Relaxed surfaces of MgIn8 (I4/mmm)

Miller indices refer to the conventional cell with roughly a = 9.8 Å, c = 4.6 Å. A slab's termination, or an adsorbate's site, needn't be the most stable one. Unless it was free, the lattice is the bulk crystal's, which may come from another functional.

A (301) slab (32 In and 4 Mg atoms), relaxed in r2SCAN+rVV10:
36
Lattice="9.828 0 0 4.914 8.5097 0 0 0 22.4044" pbc="T T F"
In 9.828 1.899 7.277
In 3.264 1.953 7.25
In 6.564 1.953 7.25
In 8.162 4.756 7.27
In 11.494 4.756 7.27
In 6.531 7.554 7.307
In 9.828 7.595 7.278
In 13.125 7.554 7.307
Mg 4.914 4.737 7.435
In 3.253 0.021 9.913
In 6.575 0.021 9.913
Mg 9.828 0.006 9.93
In 4.914 2.822 9.938
In 8.228 2.841 9.937
In 11.428 2.841 9.937
In 9.828 5.647 9.908
In 3.295 5.7 9.948
In 6.533 5.7 9.948
In 1.6 0.94 12.467
In 8.228 0.94 12.467
In 4.914 0.959 12.466
In 3.253 3.76 12.492
In 6.575 3.76 12.492
Mg 9.828 3.775 12.475
In 4.914 6.644 12.496
In 8.209 6.591 12.456
In 11.447 6.591 12.456
Mg 9.828 7.554 14.97
In 9.828 1.883 15.127
In 4.914 4.696 15.126
In 8.211 4.737 15.097
In 11.445 4.737 15.097
In 6.58 7.535 15.135
In 13.076 7.535 15.135
In 3.264 1.828 15.154
In 6.564 1.828 15.154

A (110) slab (16 In and 2 Mg atoms), relaxed in r2SCAN+rVV10:
18
Lattice="4.6317 0 0 2.3158 6.9494 0 0 0 25.8871" pbc="T T F"
In 2.316 0 7.127
In 4.632 2.326 7.093
In 2.316 4.624 7.093
Mg 0 0 9.434
In 2.316 2.284 9.422
In 4.632 4.665 9.422
In 2.316 0 11.733
In 4.632 2.316 11.722
In 2.316 4.633 11.722
In 0 0 14.154
In 2.316 2.316 14.165
In 4.632 4.633 14.165
Mg 2.316 0 16.453
In 4.632 2.284 16.465
In 2.316 4.665 16.465
In 0 0 18.76
In 2.316 2.326 18.794
In 4.632 4.624 18.794

A (411) slab (40 In and 5 Mg atoms), relaxed in r2SCAN+rVV10:
45
Lattice="9.8266 0 0 1.64 10.7402 0 0 0 24.2199" pbc="T T F"
In 1.606 2.887 7.327
In 4.903 2.939 7.323
In 8.209 2.879 7.338
In 3.242 0.187 7.973
In 6.579 0.193 8.002
Mg 9.825 0.181 8.158
In 3.239 8.144 8.609
In 6.553 8.173 8.645
In 9.829 8.172 8.646
In 1.647 5.351 9.223
In 8.185 5.386 9.196
In 4.919 5.386 9.274
In 3.321 2.649 10.1
Mg 6.56 2.629 10.088
In 9.825 2.639 10.121
In 6.57 10.624 10.732
In 3.291 10.562 10.779
In 9.828 10.608 10.782
In 1.622 7.699 11.445
In 4.895 7.744 11.419
In 8.207 7.737 11.425
Mg 3.277 4.995 12.11
In 6.553 4.976 12.095
In 9.829 5.013 12.125
In 1.66 2.246 12.801
In 4.933 2.291 12.775
In 8.174 2.253 12.795
In 8.194 10.121 13.438
In 4.904 10.168 13.441
In 1.625 10.106 13.488
In 3.234 7.341 14.12
In 6.556 7.351 14.098
Mg 9.821 7.361 14.132
In 1.636 4.604 14.946
In 4.907 4.639 14.997
In 8.196 4.604 15.024
In 3.316 1.846 15.611
In 6.552 1.817 15.574
In 9.829 1.817 15.575
Mg 6.556 9.809 16.062
In 3.313 9.803 16.247
In 9.802 9.797 16.218
In 1.652 7.05 16.897
In 4.948 7.103 16.893
In 8.172 7.111 16.882

A (211) slab (32 In and 4 Mg atoms), relaxed in r2SCAN+rVV10:
36
Lattice="7.3251 0 0 -2.1965 9.578 0 0 0 26.0624" pbc="T T F"
In 3.078 2.433 7.308
In 1.622 8.8 7.433
In 2.292 5.626 7.509
In 1.006 0.236 8.431
In 0.171 3.471 8.36
Mg -0.453 6.661 8.52
In 4.672 4.509 9.19
In 3.997 7.708 9.223
In 5.396 1.265 9.253
In 2.354 2.219 10.5
In 1.587 5.402 10.627
In 0.882 8.627 10.602
Mg 0.124 0.049 11.477
In -0.584 3.175 11.489
In -1.355 6.483 11.472
In 4.554 1.081 12.418
In 3.852 4.211 12.369
In 3.102 7.46 12.396
In 1.307 1.943 13.645
In 0.563 5.142 13.667
In -0.187 8.391 13.693
Mg 5.737 2.975 14.585
In 5.019 6.119 14.59
In 4.248 9.427 14.573
In 2.078 7.2 15.435
In 2.782 3.975 15.461
In 3.507 0.805 15.563
In 0.465 1.759 16.81
In -0.333 4.894 16.839
In -1.008 8.093 16.872
Mg 4.117 5.941 17.542
In 4.855 2.788 17.631
In 3.493 9.131 17.702
In 2.042 3.802 18.629
In 1.373 6.976 18.553
In 2.783 0.591 18.754

A (101) slab (48 In and 6 Mg atoms), relaxed in r2SCAN+rVV10:
54
Lattice="9.828 0 0 0 10.8647 0 0 0 26.9092" pbc="T T F"
In 3.21 10.413 7.344
In 6.618 10.413 7.344
Mg 0 10.55 7.639
In 4.914 2.039 8.623
In 1.664 2.17 8.608
In 8.164 2.17 8.608
In 0 7.602 8.636
In 3.258 7.565 8.651
In 6.57 7.565 8.651
In 0 4.692 9.733
In 3.3 4.705 9.781
In 6.528 4.705 9.781
In 4.914 10.014 10.077
In 1.646 10.138 10.194
In 8.182 10.138 10.194
Mg 0 1.843 11.358
In 3.242 1.831 11.398
In 6.586 1.831 11.398
Mg 4.914 7.193 11.447
In 1.67 7.229 11.463
In 8.158 7.229 11.463
In 1.588 4.388 12.668
In 4.914 4.405 12.706
In 8.24 4.388 12.668
In 0 9.829 12.844
In 3.331 9.801 12.82
In 6.497 9.801 12.82
In 4.914 1.527 14.065
In 1.583 1.555 14.089
In 8.245 1.555 14.089
In 0 6.951 14.203
In 3.326 6.968 14.241
In 6.502 6.968 14.241
In 3.244 4.127 15.446
In 6.584 4.127 15.446
Mg 0 4.163 15.462
In 1.672 9.525 15.512
In 8.156 9.525 15.512
Mg 4.914 9.513 15.551
In 3.268 1.218 16.715
In 6.56 1.218 16.715
In 0 1.342 16.832
In 1.614 6.65 17.128
In 8.214 6.65 17.128
In 4.914 6.664 17.176
In 1.656 3.79 18.258
In 4.914 3.754 18.273
In 8.172 3.79 18.258
In 3.25 9.186 18.302
In 6.578 9.186 18.302
In 0 9.317 18.286
Mg 4.914 0.806 19.27
In 1.704 0.943 19.565
In 8.124 0.943 19.565

A (411) slab (80 In and 10 Mg atoms), relaxed in r2SCAN+rVV10 with the first 36 atoms held:
90
Lattice="9.8266 0 0 3.28 21.4804 0 0 0 24.968" pbc="T T F"
In 1.626 2.727 10.723
In 4.926 2.746 10.739
In 8.189 2.726 10.744
In 3.266 13.467 10.723
In 6.566 13.486 10.739
In 9.829 13.466 10.744
Mg 0 0 11.424
In 6.575 0.018 11.44
Mg 1.64 10.74 11.424
In 4.892 10.722 11.409
In 8.215 10.758 11.44
In 6.532 21.462 11.409
In 3.277 8.014 12.105
In 6.54 7.995 12.109
In 9.841 8.013 12.125
In 8.18 18.735 12.109
In 4.917 18.755 12.105
In 11.481 18.754 12.125
In 8.178 5.224 12.843
In 9.818 15.964 12.843
In 1.652 5.243 12.859
In 4.915 5.223 12.863
In 3.292 15.983 12.859
In 6.555 15.963 12.863
Mg 6.552 2.497 13.544
In 9.804 2.479 13.528
Mg 8.192 13.238 13.544
In 11.444 13.219 13.528
In 3.3 2.516 13.559
In 4.94 13.256 13.559
In 3.266 10.492 14.229
In 6.566 10.511 14.245
In 9.829 10.512 14.224
In 4.906 21.232 14.229
In 8.206 21.251 14.245
In 11.469 21.252 14.224
In 4.975 5.892 7.401
In 1.602 6.006 7.41
Mg 8.206 5.661 7.625
In 6.523 3.043 7.934
In 9.866 3.042 7.905
In 3.283 3.133 7.943
In 4.93 13.91 7.94
In 8.173 13.867 7.938
In 11.437 13.935 7.929
In 1.585 0.223 8.637
In 4.855 0.282 8.588
In 8.177 0.298 8.628
In 3.29 11.1 8.633
In 9.818 11.097 8.63
In 6.517 11.059 8.652
In 8.188 8.346 9.149
In 9.8 19.064 9.243
In 1.673 8.441 9.302
Mg 4.918 8.361 9.324
In 3.277 19.001 9.32
Mg 6.542 19.051 9.416
In 4.948 16.331 9.941
In 8.173 16.347 9.916
In 11.471 16.314 9.985
In 3.297 5.59 10.125
In 9.872 5.53 10.196
In 6.514 5.587 10.175
In 4.895 7.647 14.843
In 1.678 7.651 14.793
In 8.146 7.708 14.772
In 6.524 18.387 15.027
In 9.828 18.404 14.983
In 3.299 18.371 15.052
Mg 3.274 4.877 15.644
Mg 4.93 15.667 15.552
In 8.195 15.717 15.648
In 6.519 4.797 15.666
In 11.498 15.654 15.725
In 9.83 4.892 15.819
In 4.902 2.138 16.335
In 8.201 2.141 16.338
In 1.675 2.178 16.316
In 9.842 12.94 16.34
In 6.607 13.015 16.331
In 3.337 12.956 16.38
In 4.909 10.104 17.025
In 1.669 10.195 17.034
In 6.542 20.808 17.028
In 9.862 20.783 17.039
In 3.299 20.851 17.03
In 8.152 10.196 17.063
Mg 9.813 7.576 17.343
In 6.59 7.232 17.558
In 3.217 7.345 17.567

A (211) slab (64 In and 8 Mg atoms), relaxed in r2SCAN+rVV10:
72
Lattice="9.8266 0 0 3.2746 14.2796 0 0 0 27.1392" pbc="T T F"
In 3.262 13.596 7.325
In 6.638 13.515 7.384
Mg 9.864 13.65 7.669
In 3.299 8.897 8.337
In 6.573 8.924 8.31
In 1.636 1.76 8.433
In 4.911 1.854 8.445
In 9.891 8.884 8.372
In 8.234 1.834 8.504
In 11.552 11.558 9.223
In 3.276 4.417 9.318
In 9.915 4.413 9.256
In 8.274 11.512 9.289
In 4.931 11.588 9.259
In 6.569 4.383 9.362
In 8.258 6.943 10.278
Mg 1.666 6.966 10.32
In 4.914 7.014 10.319
Mg 3.298 14.141 10.518
In 6.559 14.227 10.542
In 9.903 14.177 10.66
In 6.492 9.678 11.443
In 3.271 9.622 11.458
In 9.827 9.658 11.479
In 1.633 2.503 11.551
In 4.877 2.609 11.588
In 8.229 2.568 11.604
In 4.961 12.296 12.436
In 3.293 5.241 12.477
In 9.841 5.21 12.469
In 6.566 5.302 12.511
In 11.529 12.211 12.467
In 8.165 12.317 12.485
In 11.491 7.829 13.473
Mg 4.903 7.913 13.52
In 9.89 0.598 13.581
Mg 3.284 0.73 13.619
In 8.124 8.044 13.558
In 6.522 0.813 13.666
In 1.621 3.341 14.628
In 4.893 3.401 14.662
In 8.172 3.432 14.67
In 3.296 10.605 14.654
In 6.501 10.626 14.703
In 9.759 10.711 14.672
In 9.784 6.075 15.535
In 3.31 6.034 15.551
In 6.554 6.14 15.588
In 4.969 13.244 15.696
In 8.19 13.3 15.681
In 11.461 13.264 15.66
In 11.384 8.745 16.48
In 4.902 8.695 16.597
Mg 8.164 8.781 16.621
In 3.272 1.629 16.82
Mg 6.52 1.677 16.819
In 9.755 1.699 16.861
In 4.911 4.225 17.821
In 1.617 4.259 17.777
In 3.188 11.41 17.85
In 8.098 4.23 17.883
In 6.53 11.334 17.88
In 9.735 11.364 17.917
In 9.78 6.808 18.636
In 3.276 6.789 18.694
In 6.551 6.883 18.707
In 4.888 13.998 18.83
In 8.162 14.025 18.802
In 11.397 14.038 18.767
Mg 11.424 9.272 19.47
In 8.199 9.326 19.814
In 4.823 9.407 19.755

A (100) slab (48 In and 6 Mg atoms), relaxed in r2SCAN+rVV10:
54
Lattice="9.2634 0 0 0 9.828 0 0 0 29.0819" pbc="T T F"
In 0.049 3.248 7.279
In 0.049 6.58 7.279
Mg 0.063 0 7.632
In 7.014 1.641 8.841
In 2.381 1.656 8.81
In 2.329 4.914 8.756
In 7.036 4.914 8.787
In 2.381 8.172 8.81
In 7.014 8.187 8.841
In 4.686 3.319 10.229
In 4.686 6.509 10.229
In 4.681 0 10.26
In 0.054 3.333 10.516
In 0.054 6.495 10.516
In 0.061 0 10.679
Mg 2.379 4.914 11.995
Mg 6.968 4.914 12.049
In 2.377 1.677 12.078
In 6.946 1.655 12.129
In 2.377 8.151 12.078
In 6.946 8.173 12.129
In 4.651 3.299 13.576
In 4.651 6.529 13.576
In 0.019 3.284 13.682
In 0.019 6.544 13.682
In 4.617 0 13.755
In 9.242 0 13.864
In 2.337 4.914 15.218
In 6.962 4.914 15.327
In 2.297 1.63 15.399
In 2.297 8.198 15.399
In 6.928 1.615 15.506
In 6.928 8.213 15.506
Mg 4.611 0 17.033
In 9.203 3.237 17.004
In 4.634 3.259 16.953
In 4.634 6.569 16.953
In 9.203 6.591 17.004
Mg 9.2 0 17.087
In 2.254 4.914 18.403
In 2.262 1.581 18.566
In 2.262 8.247 18.566
In 6.899 4.914 18.822
In 6.893 1.595 18.853
In 6.893 8.233 18.853
In 4.566 3.273 20.241
In 4.566 6.555 20.241
In 4.543 0 20.295
In 9.251 0 20.326
In 9.198 3.258 20.272
In 9.198 6.57 20.272
Mg 2.253 4.914 21.45
In 2.267 1.666 21.803
In 2.267 8.162 21.803

A (001) slab (40 In and 5 Mg atoms), relaxed in r2SCAN+rVV10:
45
Lattice="9.828 0 0 0 9.828 0 0 0 23.6034" pbc="T T F"
In 3.256 0 7.111
In 6.572 0 7.111
In 0 3.256 7.111
In 3.275 3.275 7.093
In 6.553 3.275 7.093
In 0 6.572 7.111
In 3.275 6.553 7.093
In 6.553 6.553 7.093
Mg 0 0 7.366
In 1.63 1.63 9.504
In 4.914 1.64 9.452
In 8.198 1.63 9.504
In 1.64 4.914 9.452
Mg 4.914 4.914 9.46
In 8.188 4.914 9.452
In 1.63 8.198 9.504
In 4.914 8.188 9.452
In 8.198 8.198 9.504
Mg 0 0 11.802
In 3.26 0 11.802
In 6.568 0 11.802
In 0 3.26 11.802
In 3.302 3.302 11.802
In 6.526 3.302 11.802
In 3.302 6.526 11.802
In 6.526 6.526 11.802
In 0 6.568 11.802
In 1.63 1.63 14.099
In 8.198 1.63 14.099
Mg 4.914 4.914 14.143
In 1.63 8.198 14.099
In 8.198 8.198 14.099
In 4.914 1.64 14.151
In 1.64 4.914 14.151
In 8.188 4.914 14.151
In 4.914 8.188 14.151
Mg 0 0 16.238
In 3.256 0 16.492
In 6.572 0 16.492
In 0 3.256 16.492
In 3.275 3.275 16.51
In 6.553 3.275 16.51
In 0 6.572 16.492
In 3.275 6.553 16.51
In 6.553 6.553 16.51

A (321) slab (40 In and 5 Mg atoms), relaxed in r2SCAN+rVV10:
45
Lattice="7.3251 0 0 3.6644 12.9989 0 0 0 25.3266" pbc="T T F"
In 4.477 3.931 7.409
In 4.737 12.54 7.428
In 8.208 8.416 7.56
In 5.412 0.946 7.928
In 1.643 5.296 8.073
Mg 5.419 9.608 8.21
In 2.235 2.077 8.625
In 5.924 6.452 8.558
In 9.747 10.867 8.595
In 3.208 7.719 9.532
In 6.798 3.308 9.566
In 6.922 12.006 9.56
Mg 0.115 0.199 10.393
In 3.738 4.552 10.447
In 7.403 8.76 10.553
In 4.523 1.493 10.986
In 8.048 5.659 11.145
In 4.482 10.146 11.093
In 8.903 11.226 11.822
In 1.553 2.509 11.853
In 5.193 6.817 11.943
Mg 5.861 3.713 12.663
In 9.565 7.98 12.655
In 5.821 12.446 12.671
In 6.529 0.61 13.383
In 2.843 4.918 13.474
In 6.483 9.2 13.504
In 3.673 1.767 14.181
In 3.579 10.28 14.233
In 7.199 5.934 14.341
In 7.983 11.666 14.774
In 7.984 2.875 14.88
Mg 4.282 7.228 14.933
In 4.924 4.118 15.761
In 8.464 8.42 15.766
In 4.853 12.707 15.794
In 2.161 5.35 16.702
In 5.639 9.559 16.732
In 5.798 0.975 16.769
Mg 9.967 10.817 17.116
In 2.754 2.131 17.254
In 6.31 6.481 17.399
In 7.179 12.01 17.766
In 7.245 3.496 17.918
In 3.324 7.885 17.898

A (321) slab (64 In and 8 Mg atoms), relaxed in r2SCAN+rVV10:
72
Lattice="7.3251 0 0 3.6644 12.9989 0 0 0 32.3741" pbc="T T F"
In 4.319 3.978 7.358
In 4.487 12.624 7.382
In 8.034 8.445 7.558
In 5.363 1.05 7.964
In 1.531 5.36 8.097
Mg 5.268 9.693 8.22
In 5.749 6.489 8.574
In 2.132 2.107 8.678
In 9.61 10.88 8.69
In 6.819 12.1 9.422
In 6.694 3.431 9.541
In 3.072 7.787 9.515
Mg 7.392 0.266 10.404
In 3.716 4.537 10.45
In 7.309 8.859 10.563
In 4.489 1.512 11.038
In 4.433 10.233 11.144
In 8.061 5.758 11.174
In 1.486 2.633 11.869
In 5.16 6.911 11.917
In 8.829 11.329 11.881
In 5.94 12.562 12.617
Mg 5.911 3.824 12.676
In 2.319 8.132 12.657
In 6.605 0.735 13.404
In 2.96 5.044 13.493
In 6.562 9.333 13.566
In 3.705 1.961 14.191
In 7.308 6.228 14.255
In 3.685 10.574 14.261
In 8.049 3.12 15.029
Mg 4.411 7.437 15.033
In 8.077 11.774 15.008
In 8.858 8.684 15.73
In 5.134 4.365 15.787
In 5.126 12.987 15.763
In 5.855 1.203 16.587
In 2.202 5.581 16.611
In 5.796 9.883 16.645
In 2.941 2.449 17.345
Mg 10.243 11.13 17.341
In 6.577 6.793 17.366
In 3.644 7.993 18.113
In 7.346 12.339 18.119
In 7.285 3.607 18.183
In 8.092 9.234 18.808
In 0.704 0.525 18.882
In 4.385 4.833 18.97
Mg 5.078 1.744 19.698
In 5.009 10.435 19.717
In 8.714 6.005 19.757
In 2.178 2.935 20.505
In 5.825 7.238 20.493
In 9.494 11.657 20.457
In 2.896 8.335 21.23
In 6.593 12.809 21.2
In 6.501 4.057 21.336
In 7.344 9.708 21.811
In 7.274 1.031 21.924
Mg 3.597 5.303 21.97
In 4.296 2.138 22.834
In 4.257 10.78 22.859
In 7.835 6.468 22.952
In 1.532 3.462 23.696
In 5.044 7.687 23.684
In 8.905 12.078 23.8
Mg 9.386 8.874 24.154
In 2.133 0.209 24.277
In 5.627 4.518 24.41
In 6.62 10.122 24.816
In 6.67 1.591 25.016
In 2.842 5.944 24.992
